Relaxed surfaces of MnNiAs (Pnma)

Miller indices refer to the conventional cell with roughly a = 6.2 Å, b = 3.8 Å, c = 7.2 Å. A slab's termination, or an adsorbate's site, needn't be the most stable one. Unless it was free, the lattice is the bulk crystal's, which may come from another functional.

A (112) slab (20 As, 20 Mn and 20 Ni atoms, net moment 80.1 μB), relaxed in r2SCAN:
60
Lattice="7.3371 0 0 -3.3738 9.5309 0 0 0 25.0979" pbc="T T F"
As 2.312 4.985 7.103
As -0.593 7.271 7.086
Ni 0.833 9.055 7.491
Mn 4.307 6.519 7.632
Mn 6.079 1.738 7.857
Ni 1.709 2.943 7.993
Ni 4.219 3.805 8.04
As 3.559 1.597 8.087
Mn -0.177 4.875 8.061
As 3.073 8.732 8.134
Mn -1.729 9.323 8.154
Ni 1.581 6.847 8.431
Ni -0.896 7.038 9.509
As 0.18 2.792 9.657
As 4.954 5.215 9.688
Mn 2.396 4.563 9.84
Mn 0.94 9.13 9.963
Ni 7.04 0.499 10.115
Ni 2.264 1.576 10.157
Mn 4.93 2.587 10.328
Mn 3.55 7.346 10.441
As 1.076 6.548 10.738
As -1.603 8.897 10.769
Ni -0.421 4.702 10.9
As 2.857 3.006 11.933
Ni 4.419 4.785 11.934
As 5.566 0.612 11.984
Mn 0.363 2.201 12.247
Mn -1.073 6.874 12.354
Ni -3.145 8.941 12.541
Ni 1.753 7.893 12.557
Mn 3.055 0.43 12.744
Mn 1.619 5.103 12.85
As 3.753 6.692 13.114
Ni 4.899 2.519 13.164
As -0.875 4.298 13.165
Ni 2.403 2.602 14.198
As 0.21 7.938 14.329
As 0.906 0.756 14.36
Mn 2.395 9.489 14.656
Mn 4.389 4.717 14.77
Ni -0.282 5.728 14.941
Ni 2.279 6.805 14.983
Mn -2.332 7.705 15.135
Mn -0.414 2.741 15.258
As 4.365 2.089 15.41
As 1.802 4.512 15.441
Ni 2.878 0.266 15.589
Ni 0.401 0.457 16.667
Mn 0.337 7.512 16.944
Mn 2.159 2.429 17.037
As -1.577 5.707 17.011
As 2.872 8.103 16.964
Ni 5.1 3.499 17.058
Ni 0.273 4.361 17.104
Mn 3.24 5.566 17.241
Mn 5.012 0.785 17.466
Ni -2.225 7.78 17.607
As 2.574 0.033 18.011
As -0.33 2.319 17.995

A (101) slab (12 As, 12 Mn and 12 Ni atoms, net moment 48.2 μB), relaxed in r2SCAN:
36
Lattice="3.8131 0 0 0 9.3639 0 0 0 26.9705" pbc="T T F"
As 0.953 0.191 7.037
Mn 2.86 1.99 7.473
Mn 0.953 7.109 7.642
As 0.953 3.603 8.111
Ni 2.86 4.888 8.121
Ni 2.86 8.966 8.464
Ni 0.953 1.407 9.222
As 2.86 6.817 9.396
Ni 0.953 5.459 9.754
Mn 2.86 3.407 10.217
Mn 0.953 8.339 10.407
As 2.86 0.856 10.522
As 0.953 4.319 11.794
Mn 2.86 6.231 11.939
Mn 0.953 1.746 12.093
Ni 2.86 9.078 12.586
As 0.953 7.725 12.941
Ni 2.86 3.81 13.106
Ni 0.953 5.553 13.865
As 2.86 1.639 14.03
Ni 0.953 0.286 14.384
Mn 2.86 7.618 14.877
Mn 0.953 3.133 15.032
As 2.86 5.045 15.177
As 0.953 8.508 16.448
Mn 2.86 1.025 16.564
Mn 0.953 5.957 16.754
Ni 2.86 3.905 17.217
As 0.953 2.547 17.575
Ni 2.86 7.957 17.749
Ni 0.953 0.398 18.507
Ni 0.953 4.476 18.849
As 2.86 5.761 18.859
Mn 2.86 2.255 19.328
Mn 0.953 7.374 19.498
As 2.86 9.173 19.934
